Relaxed structures: amorphous SiO2/HfO2 with an oxide layer of 50% Tc and 50% Zr

Each slab has the added oxide between SiO2 below and HfO2 above. Learned potentials melted, quenched and relaxed it. DFT then relaxed only its middle, for up to 12 steps.

A slab (Hf24O118Si24Tc4Zr4), relaxed in r2SCAN:
174
Lattice="10.5 0 0 0 10.5 0 0 0 31" pbc="T T F"
O 3.696 0.195 5.398
O 1.957 2.213 5.436
O 0.95 10.071 5.485
O 6.264 9.827 5.598
O 7.103 7.134 5.771
O 8.821 9.131 5.781
Si 2.177 0.62 5.858
O 6.562 4.452 5.866
O 9.173 5.46 5.862
O 1.336 4.87 5.952
O 0.394 7.495 6.113
O 3.919 3.954 6.21
Si 7.304 8.705 6.226
Si 5.102 0.3 6.254
Si 2.313 3.588 6.302
Si 7.601 5.665 6.308
Si 10.387 9.056 6.269
O 5.554 1.892 6.374
Si 0.138 5.901 6.463
Si 5.445 3.518 6.668
O 2.238 0.575 7.466
O 4.855 10.169 7.739
O 2.057 3.175 7.85
O 6.982 8.707 7.84
O 10.259 9.547 7.812
O 7.612 5.646 7.931
O 0.058 5.784 8.077
O 5.776 3.847 8.258
Si 1.889 1.726 8.534
O 4.657 7.613 8.644
Si 5.565 8.991 8.604
O 2.979 5.654 8.665
O 0.335 1.472 8.93
Si 6.919 4.729 9.062
Si 1.388 5.939 9.117
Si 10.296 10.442 9.14
Si 4.264 6.291 9.524
O 1.499 7.522 9.514
O 3.017 1.658 9.714
O 5.729 5.589 9.812
O 8.895 0.092 9.994
O 7.77 3.81 10.037
O 5.755 9.432 10.139
O 0.854 9.848 10.22
O 1.12 5.093 10.457
O 5.494 2.489 10.653
Si 1.181 8.403 10.825
Si 3.926 2.203 10.934
O 3.653 6.378 11.054
Si 6.889 3.092 11.233
O 6.483 7.261 11.537
Si 8.459 0.378 11.555
O 3.248 3.516 11.559
O 10.447 7.693 11.588
Si 6.171 8.84 11.587
O 7.769 1.849 11.746
O 2.375 8.585 11.936
Zr 2.377 5.154 11.999
O 7.43 9.724 12.052
O 3.899 1.142 12.169
O 6.586 4.362 12.227
Si 6.789 5.977 12.504
O 8.43 6.131 12.478
O 9.715 0.284 12.564
O 4.951 8.999 12.643
O 1.433 1.583 13.05
Si 3.448 8.818 13.117
O 0.623 5.264 13.211
Tc 10.015 6.733 13.189
Si 2.944 1.238 13.461
Si 0.025 1.067 13.73
O 5.925 6.25 13.838
O 2.975 10.162 13.969
O 9.73 2.404 14.136
O 3.225 4.921 14.096
O 0.357 7.847 14.187
O 3.266 7.753 14.366
O 3.452 2.276 14.608
O 9.167 5.74 14.806
O 0.442 0.1 14.973
O 8.126 8.006 15.037
Si 2.967 3.72 15.217
Zr 4.512 6.205 15.231
O 7.334 0.694 15.352
Zr 9.975 3.883 15.395
Hf 1.633 9.106 15.547
O 1.443 3.653 15.706
Tc 8.233 6.768 16.183
O 3.993 4.364 16.348
O 6.679 6.044 16.317
O 8.761 3.078 16.701
O 0.75 7.975 16.843
O 3.064 9.628 16.756
Tc 7.076 0.479 16.987
O 9.53 5.451 17.081
O 4.277 6.904 17.099
O 6.173 9.49 17.206
O 8.609 7.623 17.638
O 6.092 1.74 17.661
O 8.563 0.382 17.84
O 1.882 5.515 18.034
Hf 4.265 8.973 18.146
Hf 0.278 6.642 18.191
Hf 3.714 5.249 18.372
Hf 8.645 3.951 18.495
O 7.138 5.043 19.134
O 9.979 2.211 19.182
O 4.397 0.204 19.337
O 3.992 3.242 19.334
O 2.987 8.044 19.286
O 10.116 4.857 19.452
O 7.634 2.543 19.614
O 5.391 7.556 19.554
Hf 5.655 2.149 19.874
Tc 8.998 1.085 20.039
O 0.027 7.356 20.043
O 7.288 0.199 20.144
O 10.088 10.19 20.111
O 6.727 7.624 20.158
O 3.525 5.529 20.333
Hf 6.796 5.527 21.064
Hf 3.584 7.468 21.1
Hf 3.514 0.151 21.194
O 5.661 3.819 21.178
Hf 0.15 5.489 21.245
Hf 3.376 3.662 21.409
O 1.528 4.134 21.472
Hf 0.188 8.716 21.489
O 2.095 9.289 21.463
Zr 6.89 9.257 21.515
O 2.401 1.73 21.596
O 4.855 9.079 21.628
O 5.152 1.37 21.687
O 9.013 1.558 21.701
O 8.703 5.947 21.73
O 1.621 6.852 21.837
O 5.266 6.527 21.89
O 8.736 8.757 21.938
O 0.021 0.009 23.403
O 3.518 0.009 23.402
O 7.023 0.009 23.402
O 0.023 5.258 23.401
O 3.526 5.26 23.402
O 7.027 5.259 23.399
O 0.026 2.537 23.6
O 3.527 2.537 23.602
O 7.029 2.538 23.599
O 0.026 7.787 23.596
O 3.526 7.788 23.596
O 7.024 7.787 23.594
Hf 1.775 1.425 23.888
Hf 5.278 1.427 23.887
Hf 8.776 1.424 23.888
Hf 1.776 6.676 23.884
Hf 5.275 6.675 23.882
Hf 8.775 6.675 23.881
Hf 0.026 4.011 24.988
Hf 3.527 4.011 24.989
Hf 7.029 4.014 24.986
Hf 0.024 9.261 24.987
Hf 3.524 9.262 24.987
Hf 7.024 9.259 24.986
O 1.773 0.057 25.361
O 5.272 0.058 25.358
O 8.774 0.058 25.363
O 1.775 2.865 25.416
O 5.279 2.867 25.413
O 8.777 2.868 25.413
O 1.777 5.306 25.357
O 5.278 5.307 25.356
O 8.775 5.31 25.359
O 1.775 8.116 25.409
O 5.275 8.115 25.41
O 8.773 8.117 25.406

A slab (Hf24O118Si24Tc4Zr4), relaxed in r2SCAN:
174
Lattice="10.5 0 0 0 10.5 0 0 0 31" pbc="T T F"
O 8.274 3.358 5.313
O 6.327 1.685 5.394
O 5.627 4.313 5.628
O 10.084 5.055 5.722
O 4.597 10.316 5.754
O 1.891 0.118 5.853
Si 6.782 3.162 5.885
O 0.167 2.249 6.028
Si 9.652 3.538 6.169
O 1.067 7.062 6.175
O 9.02 7.674 6.194
O 9.786 10.264 6.154
Si 5.993 0.391 6.322
O 7.184 9.766 6.257
O 3.271 8.268 6.394
O 3.303 5.57 6.47
Si 10.114 6.482 6.533
Si 3.222 9.884 6.475
Si 0.534 0.724 6.557
Si 8.67 9.215 6.685
Si 4.653 4.762 6.894
Si 2.508 6.942 6.887
O 6.888 3.154 7.513
O 4.352 3.371 7.731
O 5.704 0.952 7.846
O 9.363 3.619 7.752
O 5.41 5.811 7.86
O 3.261 10.345 8.027
O 9.987 6.098 8.125
O 0.81 0.624 8.186
Si 5.638 2.513 8.319
O 8.748 9.251 8.307
O 2.224 7.022 8.479
Si 9.175 4.836 8.791
O 6.569 7.898 8.804
Si 2.168 0.381 9.076
O 7.698 5.417 9.055
Si 6.348 6.304 9.06
O 1.929 4.553 9.397
Si 7.668 8.924 9.474
Si 2.278 6.111 9.821
O 2.493 1.738 9.868
O 5.526 2.66 9.886
O 6.918 10.239 10.115
O 9.799 4.277 10.183
O 1.793 9.738 10.211
Si 0.819 4.518 10.637
O 6.029 6.239 10.613
O 8.522 8.281 10.698
O 3.579 6.161 10.786
O 1.04 6.137 10.924
Si 2.278 2.051 11.453
Si 5.234 2.675 11.47
Si 4.908 5.743 11.618
Si 6.669 0.204 11.667
O 1.385 3.397 11.671
Si 1.475 9.77 11.821
O 5.163 4.192 11.946
O 6.481 1.789 12.011
O 3.803 2.106 11.985
O 5.186 10.136 12.072
O 1.467 0.865 12.191
Si 8.891 8.818 12.194
O 0.017 9.132 12.24
O 7.989 10.182 12.455
O 2.799 9.144 12.58
O 5.205 6.425 13.036
O 10.057 4.872 13.191
O 8.215 7.789 13.26
Si 4.168 9.731 13.278
O 9.572 2.156 13.606
Zr 6.461 7.357 14.192
O 5.201 8.813 14.158
Tc 10.184 3.579 14.272
O 3.667 0.268 14.454
O 1.279 3.349 14.776
O 10.377 7.813 15.159
O 7.078 1.376 15.472
O 2.442 8.639 15.478
O 9.226 3.956 15.752
O 8.696 9.642 15.808
Si 3.092 10.102 15.841
O 7.997 7.091 15.924
O 5.474 6.869 15.989
O 2.024 0.649 16.524
Tc 8.053 0.558 16.547
O 2.92 5.63 16.538
Hf 3.653 7.555 16.647
Tc 9.604 7.685 16.613
O 9.481 1.557 17.05
O 4.146 9.58 16.965
O 10.21 6.095 17.296
O 7.509 5.046 17.579
O 0.115 8.759 17.616
Hf 6.674 6.792 17.669
Zr 9.014 3.899 17.764
O 7.143 0.071 17.872
Zr 0.972 1.482 17.889
O 0.751 3.494 17.863
Hf 1.649 5.47 17.877
O 8.176 8.075 18.143
O 7.306 2.699 18.174
O 4.805 1.879 18.297
O 2.073 7.398 18.325
O 4.779 7.369 18.43
Tc 5.975 2.494 19.301
O 2.177 1.867 19.472
O 10.058 1.76 19.649
O 9.679 4.465 19.737
O 2.321 4.785 19.694
O 6.944 6.525 19.712
Hf 0.913 8.514 19.719
O 2.591 9.813 19.685
O 5.661 4.128 19.76
O 9.649 9.676 19.856
Hf 4.123 8.387 20.009
O 6.089 9.178 20.127
Hf 8.054 8.306 20.231
Zr 0.85 3.302 20.273
O 9.978 7.191 20.267
O 7.085 1.625 20.468
O 4.595 1.554 20.861
O 2.264 7.51 20.879
Hf 2.694 0.703 21.202
O 4.61 6.899 21.249
Hf 9.837 0.532 21.303
Hf 6.02 0.193 21.442
Hf 6.219 5.626 21.371
Hf 2.87 5.708 21.436
Hf 9.409 5.659 21.421
O 0.911 9.806 21.709
O 1.012 1.893 21.757
O 7.897 7.043 21.845
O 4.214 9.718 21.838
O 7.991 9.928 21.815
O 7.849 4.419 21.869
O 4.437 4.505 21.928
O 0.863 4.752 21.855
O 2.648 0.437 23.51
O 6.149 0.441 23.512
O 9.639 0.442 23.511
O 2.648 5.689 23.515
O 6.149 5.693 23.516
O 9.641 5.693 23.517
O 2.651 3.162 23.706
O 6.153 3.164 23.711
O 9.651 3.166 23.709
O 2.651 8.412 23.707
O 6.151 8.414 23.712
O 9.649 8.415 23.709
Hf 0.901 4.277 23.997
Hf 4.401 4.278 23.997
Hf 7.901 4.282 24
Hf 0.901 9.526 23.993
Hf 4.402 9.527 23.994
Hf 7.9 9.531 23.997
Hf 2.651 1.69 25.093
Hf 6.152 1.692 25.097
Hf 9.65 1.692 25.095
Hf 2.651 6.941 25.097
Hf 6.152 6.942 25.101
Hf 9.649 6.943 25.1
O 0.898 0.396 25.463
O 4.4 0.396 25.465
O 7.899 0.398 25.473
O 0.902 2.838 25.522
O 4.4 2.837 25.523
O 7.902 2.839 25.523
O 0.899 5.647 25.468
O 4.401 5.647 25.47
O 7.898 5.649 25.479
O 0.901 8.089 25.523
O 4.4 8.089 25.524
O 7.902 8.091 25.526

A slab (Hf24O118Si24Tc4Zr4), relaxed in r2SCAN:
174
Lattice="10.5 0 0 0 10.5 0 0 0 31" pbc="T T F"
O 10.432 10.447 5.14
O 2.629 0.649 5.241
O 0.204 5.222 5.238
O 7.85 9.579 5.263
O 0.784 2.546 5.418
O 2.8 4.302 5.358
O 8.093 5.905 5.429
O 5.471 4.987 5.47
O 6.049 7.687 5.622
O 9.876 7.841 5.591
O 5.212 10.276 5.637
Si 1.084 0.961 5.722
Si 1.238 4.073 5.819
Si 9.383 9.387 5.833
Si 6.55 6.152 5.936
Si 9.622 6.257 5.939
O 4.524 2.376 5.953
Si 6.425 9.243 6.021
Si 4.026 0.804 6.109
Si 4.257 4.004 6.053
O 1.032 0.646 7.309
O 1.184 4.244 7.431
O 9.28 9.691 7.438
O 6.723 6.075 7.53
O 3.598 0.367 7.643
O 4.113 4.438 7.61
O 9.85 6.064 7.557
O 6.734 9.429 7.623
Si 2.177 0.593 8.431
Si 8.024 10.09 8.387
O 7.815 1.216 8.477
Si 0.467 5.274 8.451
O 4.574 7.677 8.515
O 5.628 2.714 8.757
Si 5.852 6.668 8.807
Si 4.686 4.015 9.049
O 2.332 9.514 9.136
O 10.313 4.158 9.432
O 1.197 6.337 9.405
O 1.927 1.732 9.489
Si 6.973 2.148 9.529
O 5.424 5.326 9.623
Si 3.597 8.514 9.576
O 6.871 7.434 9.802
O 8.306 9.689 9.893
O 7.909 3.355 10.057
O 3.495 3.711 10.093
O 4.569 9.481 10.449
Si 9.163 4.226 10.541
O 8.737 5.775 10.622
O 3.138 7.321 10.604
Si 2.736 2.432 10.708
O 6.513 1.401 10.885
Si 1.7 6.656 10.937
Si 7.727 6.92 11.059
O 3.832 1.413 11.254
Si 8.844 9.63 11.403
O 10.405 10.065 11.411
Si 4.055 10.379 11.694
O 0.937 7.789 11.796
O 8.555 8.079 11.799
O 1.719 2.773 11.879
O 1.549 5.335 11.859
O 9.807 3.821 11.973
O 6.678 6.282 12.146
O 2.609 9.837 12.202
Si 1.06 9.322 12.303
O 8.005 0.03 12.447
Si 6.627 0.886 12.428
Si 0.852 3.994 12.498
O 5.311 10.442 12.724
O 6.694 2.02 13.574
O 4.639 6.808 13.749
O 0.621 9.585 13.825
Tc 6.337 6.461 13.943
O 0.884 3.85 14.091
O 7.343 7.766 14.192
O 7.041 4.893 14.392
O 3.3 0.425 15.188
Zr 6.961 2.903 15.356
O 3.059 4.946 15.445
O 2.307 8.147 15.518
Zr 1.435 9.925 15.581
Hf 3.652 6.744 15.824
Zr 1.681 3.638 15.928
O 5.745 6.663 15.877
O 0.941 1.508 16.009
O 5.429 1.642 16.304
O 8.545 2.275 16.296
O 5.07 9.357 16.518
O 6.031 4.113 16.639
O 0.567 5.45 16.565
Tc 4.243 0.298 16.703
O 8.237 7.66 16.74
O 10.065 9.909 16.942
O 2.588 10.052 17.36
Hf 10.017 1.602 17.456
O 3.097 3.038 17.47
O 8.502 5.207 17.478
O 7.375 10.205 17.476
Hf 6.583 6.129 17.609
Tc 8.594 9.073 17.635
O 0.431 3.39 17.697
O 3.829 6.689 17.767
Hf 5.086 3.098 18.143
Tc 10.161 5.275 18.078
O 4.269 0.82 18.463
O 10.219 6.822 18.77
O 6.561 7.634 18.865
O 6.475 2.002 18.964
O 5.919 4.858 18.96
O 1.726 5.213 18.998
O 1.258 1.306 19.094
O 9.135 1.236 19.281
Hf 2.098 3.298 19.349
O 1.46 8.54 19.291
O 8.891 8.786 19.281
Zr 2.791 6.935 19.536
Hf 2.633 10.155 19.47
O 9.811 4.332 19.597
O 4.075 8.87 19.908
O 4.028 3.503 19.979
Hf 7.515 1.546 20.507
O 4.374 6.502 20.688
Hf 5.8 8.156 20.672
Hf 0.144 1.143 20.927
Hf 10.457 8.036 20.859
O 7.114 3.595 21.036
Hf 5.439 4.793 20.957
O 1.528 2.864 21.237
O 6.791 10.157 21.171
O 9.312 6.511 21.339
O 1.586 6.82 21.261
O 9.779 9.899 21.253
O 1.838 10.338 21.295
O 6.781 6.402 21.434
Hf 8.989 4.507 21.451
O 9.152 2.398 21.569
O 0.155 4.706 22.848
O 5.54 8.37 22.757
O 5.537 4.846 22.981
O 0.325 8.257 22.995
O 2.82 8.345 23.035
O 0.389 1.23 23.054
O 5.632 1.379 23.092
O 2.898 4.883 23.094
O 2.837 1.227 23.18
Hf 1.997 3.091 23.322
Hf 1.791 6.545 23.34
Hf 6.824 10.04 23.328
O 8.092 4.584 23.384
Hf 1.709 10.041 23.404
Hf 7.033 6.41 23.511
O 8.068 8.436 23.555
O 8.143 0.951 23.98
Hf 4.307 8.318 24.449
Hf 6.945 2.889 24.47
Hf 9.671 4.769 24.568
Hf 4.427 5.019 24.603
Hf 9.729 8.111 24.606
Hf 4.359 1.132 24.701
Hf 9.904 1.432 24.701
O 0.668 3.095 24.847
O 3.583 3.096 24.772
O 0.477 6.521 24.91
O 3.164 6.636 24.938
O 5.656 6.848 24.885
O 5.603 9.855 24.897
O 8.537 6.461 25.029
O 3.053 9.978 25.011
O 0.076 10.006 25.054
O 8.755 3.041 25.41
O 6.115 4.374 25.389
O 5.885 1.822 25.709

A slab (Hf24O118Si24Tc4Zr4), relaxed in r2SCAN:
174
Lattice="10.5 0 0 0 10.5 0 0 0 31" pbc="T T F"
O 8.019 7.15 5.289
O 6.321 9.27 5.395
O 5.318 6.712 5.541
O 8.17 0.663 5.745
O 4.869 4.063 5.682
O 5.598 1.404 5.917
O 0.346 6.641 5.937
Si 6.573 7.713 5.867
O 3.066 2.214 6.095
Si 6.651 0.181 6.182
O 2.818 5.676 6.188
O 0.367 1.914 6.333
Si 4.449 5.534 6.282
Si 9.285 6.987 6.328
Si 4.62 2.615 6.415
O 8.524 3.012 6.514
Si 9.27 1.555 6.61
O 1.88 10.378 6.66
Si 1.857 1.486 6.892
Si 1.638 6.504 6.938
O 9.398 8.479 6.98
O 8.886 5.684 7.21
O 2.342 7.92 7.258
O 6.735 7.722 7.487
Si 8.494 4.187 7.627
O 6.513 10.289 7.78
O 9.37 0.597 7.933
O 4.791 5.529 7.877
Si 1.972 9.331 7.893
O 4.869 2.918 8.016
Si 9.541 9.507 8.236
O 7.057 4.287 8.327
O 1.124 5.967 8.405
O 2.27 1.735 8.48
Si 6.81 8.898 8.597
O 9.59 3.572 8.655
Si 5.484 4.293 8.672
O 0.569 9.319 8.73
O 3.149 9.835 8.885
O 8.328 9.036 9.217
Si 2.784 0.741 9.675
O 5.789 8.647 9.807
Si 1.44 5.793 9.956
Si 9.522 3.961 10.261
O 5.56 4.493 10.282
O 2.769 4.99 10.468
O 1.649 7.292 10.53
O 3.887 1.458 10.58
O 8.188 4.808 10.632
O 0.21 4.991 10.619
O 1.637 0.315 10.764
O 9.667 2.571 11.084
Si 6.728 5.114 11.265
Si 5.593 8.118 11.322
O 6.389 6.707 11.469
O 7.926 0.663 11.73
O 4.012 7.955 11.654
Si 2.452 7.579 11.908
Si 2.794 4.721 12.097
Si 9.27 1.464 12.175
Si 1.404 10.368 12.301
O 2.021 3.352 12.415
O 6.16 9.258 12.351
Zr 3.619 2.023 12.493
O 10.389 0.364 12.586
O 1.628 8.784 12.597
Si 6.668 0.258 12.693
O 5.587 1.444 12.713
O 4.263 4.269 12.664
O 6.824 4.446 12.738
O 2.405 6.174 12.766
O 2.483 0.602 13.269
O 8.931 2.244 13.585
O 7.288 0.291 14.247
Zr 5.599 4.035 14.2
O 4.102 2.529 14.65
Si 7.897 1.711 14.705
O 5.977 6.152 14.871
O 6.914 2.859 15.196
O 7.761 8.008 15.56
O 10.201 3.853 15.682
O 1.426 1.77 15.849
O 5.019 8.523 15.769
O 1.718 9.092 15.852
O 8.967 1.406 16.021
O 4.575 4.484 16.129
Tc 6.294 7.413 16.061
Hf 3.577 1.629 16.311
Tc 10.413 2.384 16.413
O 5.158 0.561 16.677
O 6.31 5.854 17.289
Tc 1.326 9.173 17.474
O 0.263 10.497 17.583
O 2.859 0.193 17.848
Tc 4.999 4.718 17.793
O 0.237 7.834 17.804
O 3.573 2.829 17.87
O 6.366 8.173 17.875
Zr 4.723 9.602 17.905
O 3.107 8.21 17.964
O 10.483 2.727 18.092
O 6.049 3.422 18.384
O 3.574 5.471 18.388
O 5.008 0.615 19.567
Hf 3.12 1.943 19.667
O 5.559 5.795 19.672
O 8.46 8.778 19.68
O 1.399 8.855 19.689
O 8.41 3.475 19.804
O 1.289 6.289 19.828
O 8.495 6.274 19.77
O 4.873 8.507 19.846
O 1.271 0.994 19.87
O 8.403 1.046 19.895
Zr 2.993 7.504 19.913
Hf 6.803 7.52 19.926
Hf 10.113 7.587 20.014
Hf 6.699 2.319 20.159
Hf 10.132 2.283 20.215
O 1.8 3.406 20.245
O 4.575 3.133 20.532
Hf 8.432 4.911 21.28
Hf 1.325 4.974 21.326
Hf 4.902 10.007 21.342
Hf 1.41 10.131 21.337
Hf 8.405 10.091 21.289
Hf 5.095 4.872 21.362
O 3.088 8.839 21.526
O 6.693 8.939 21.466
O 10.172 8.97 21.529
O 6.769 3.7 21.631
O 10.151 3.766 21.579
O 3.241 5.937 21.608
O 3.215 0.917 21.661
O 6.578 0.969 21.758
O 10.148 1 21.82
O 6.724 6.278 21.794
O 10.144 6.289 21.764
O 1.43 5.081 23.448
O 8.434 5.085 23.45
O 1.425 10.333 23.442
O 4.935 10.334 23.444
O 8.429 10.335 23.443
O 4.925 5.083 23.45
O 1.433 2.361 23.631
O 4.928 2.362 23.636
O 8.431 2.361 23.636
O 1.431 7.607 23.64
O 4.93 7.609 23.638
O 8.428 7.61 23.639
Hf 3.18 1.243 23.922
Hf 6.679 1.244 23.924
Hf 10.181 1.242 23.923
Hf 3.179 6.49 23.933
Hf 6.678 6.493 23.93
Hf 10.179 6.491 23.933
Hf 1.432 3.825 25.029
Hf 4.929 3.826 25.031
Hf 8.433 3.826 25.029
Hf 1.43 9.077 25.027
Hf 4.931 9.078 25.027
Hf 8.43 9.081 25.028
O 10.183 2.676 25.449
O 3.175 5.117 25.407
O 6.68 5.12 25.401
O 10.184 5.119 25.407
O 3.177 10.367 25.39
O 6.682 10.373 25.399
O 10.179 10.371 25.398
O 3.179 2.673 25.456
O 6.679 2.679 25.452
O 3.182 7.927 25.459
O 6.678 7.93 25.456
O 10.178 7.929 25.456

A slab (Hf24O118Si24Tc4Zr4), relaxed in r2SCAN:
174
Lattice="10.5 0 0 0 10.5 0 0 0 31" pbc="T T F"
O 5.676 0.878 5.238
O 5.989 3.707 5.37
O 4.788 8.552 5.454
O 7.83 5.786 5.645
O 5.156 6.067 6
Si 5.959 2.256 6.12
Si 6.423 5.077 6.146
O -0.001 6.681 6.093
O 2.629 6.923 6.132
Si 5.198 10.013 6.057
Si 4.192 7.309 6.36
O 2.158 2.069 6.514
O 1.403 4.589 6.509
Si 8.938 6.659 6.5
O 8.448 8.192 6.493
O 8.978 0.225 6.728
O 7.445 2.252 6.743
O 3.774 10.405 6.726
Si 1.363 6.176 6.832
O 10.113 2.678 7.036
O 6.44 9.789 7.078
O 4.737 2.256 7.22
Si 1.163 3.161 7.196
Si 3.377 1.341 7.31
Si 8.837 1.728 7.34
Si 8.029 9.513 7.286
O 6.666 4.734 7.74
O 8.926 6.031 8.011
O 4.245 7.67 7.957
O 1.363 6.406 8.46
O 6.693 7.176 8.581
Si 7.486 5.762 8.694
O 2.813 1.052 8.807
O 1.645 3.34 8.751
O 8.643 1.626 8.948
O 8.263 9.516 8.896
Si 5.213 7.354 9.198
Si 1.969 2.031 9.766
Si 8.234 0.327 9.864
O 4.688 6.006 9.941
Si 1.081 7.121 9.902
O 0.958 8.776 9.994
O 0.82 0.989 10.249
O 7.817 5.309 10.184
O 5.175 8.569 10.267
O 10.159 6.628 10.426
O 6.906 0.781 10.665
O 2.267 6.581 10.884
Si 0.376 10.051 10.855
O 9.266 10.287 10.993
O 2.698 2.497 11.116
Si 8.963 5.897 11.191
Si 3.746 6.025 11.271
O 7.621 3.101 11.848
Si 4.809 8.647 11.85
Si 6.703 1.781 11.939
O 5.157 2.231 11.951
O 3.81 4.609 12.001
O 9.658 4.659 11.969
O 8.213 6.983 12.109
O 3.474 9.531 12.099
Si 3.768 3.014 12.214
O 4.399 7.106 12.3
O 0.657 9.82 12.45
Si 8.972 3.395 12.709
O 9.825 2.044 12.822
O 6.04 9.086 12.781
O 7.202 1.049 13.314
Zr 2.266 9.647 13.645
O 3.39 2.743 13.764
Hf 7.46 7.521 13.806
Zr 9.427 0.444 13.954
O 8.643 3.88 14.225
O 1.661 0.9 14.388
O 8.033 9.397 14.428
O 4.047 0.228 14.496
O 6.733 5.716 14.46
Zr 6.148 10.394 14.713
O 2.604 7.907 14.754
O 5.424 7.899 14.771
Si 3.084 1.574 14.853
O 8.972 6.601 14.878
Si 8.161 5.205 15.028
O 4.016 5.43 14.95
O 0.217 9.379 15.072
Tc 4.037 7.038 15.354
O 9.152 1.372 15.588
O 6.356 1.416 15.946
O 3.144 1.924 16.393
O 8.107 4.539 16.542
O 6.343 9.272 16.546
Hf 7.822 2.375 16.785
Tc 0.177 9.305 16.841
O 2.117 5.057 16.904
O 4.154 7.204 17.042
O 1.034 7.955 17.307
O 1.036 0.194 17.404
O 9.073 9.238 17.443
O 4.284 10.062 17.608
Hf 2.978 0.949 18.227
Tc 5.662 8.941 18.166
O 6.6 3.504 18.298
O 6.67 7.408 18.305
O 8.54 1.622 18.413
O 1.638 2.836 18.481
Tc 2.016 4.497 18.474
Hf 7.716 5.305 18.468
O 9.114 6.7 18.465
O 6.663 10.017 19.155
O 4.152 2.064 19.288
O 0.81 5.363 19.307
O 3.54 4.735 19.404
O 4.517 8.383 19.397
O 9.076 4.225 19.494
Zr 8.624 8.226 19.531
O 2.449 10.276 19.782
O 10.194 9.261 19.878
Hf 5.409 3.377 19.951
O 6.487 5.365 20.115
Hf 8.675 2.33 20.245
O 0.081 1.93 20.605
O 6.607 1.958 20.735
O 2.314 7.067 20.724
Hf 3.163 8.83 20.967
O 7.203 8.496 21.113
Hf 0.123 0.096 21.242
Hf 10.036 5.081 21.218
O 8.837 6.664 21.152
Hf 6.576 10.498 21.316
O 8.581 0.362 21.362
Hf 3.237 5.52 21.468
Hf 6.649 6.578 21.685
O 4.778 4.093 21.782
O 1.449 4.506 21.826
O 4.748 6.938 21.778
O 8.645 3.838 21.891
O 4.863 9.661 21.855
O 1.482 9.338 21.989
O 3.194 0.137 23.506
O 6.693 0.141 23.507
O 10.186 0.142 23.508
O 3.195 5.387 23.506
O 6.692 5.39 23.505
O 10.186 5.391 23.506
O 3.198 2.861 23.698
O 6.699 2.864 23.703
O 10.198 2.865 23.703
O 3.199 8.112 23.699
O 6.699 8.114 23.703
O 10.197 8.116 23.703
Hf 1.448 3.978 23.99
Hf 4.948 3.979 23.99
Hf 8.447 3.981 23.993
Hf 1.449 9.228 23.99
Hf 4.949 9.228 23.991
Hf 8.447 9.231 23.994
Hf 3.198 1.392 25.09
Hf 6.698 1.393 25.093
Hf 10.197 1.395 25.092
Hf 3.199 6.641 25.088
Hf 6.699 6.641 25.092
Hf 10.197 6.644 25.091
O 1.445 0.099 25.46
O 4.949 0.098 25.462
O 8.443 0.102 25.467
O 1.451 2.54 25.516
O 4.946 2.54 25.517
O 8.449 2.543 25.518
O 1.445 5.348 25.458
O 4.948 5.347 25.461
O 8.443 5.351 25.465
O 1.451 7.789 25.516
O 4.948 7.789 25.517
O 8.45 7.792 25.519
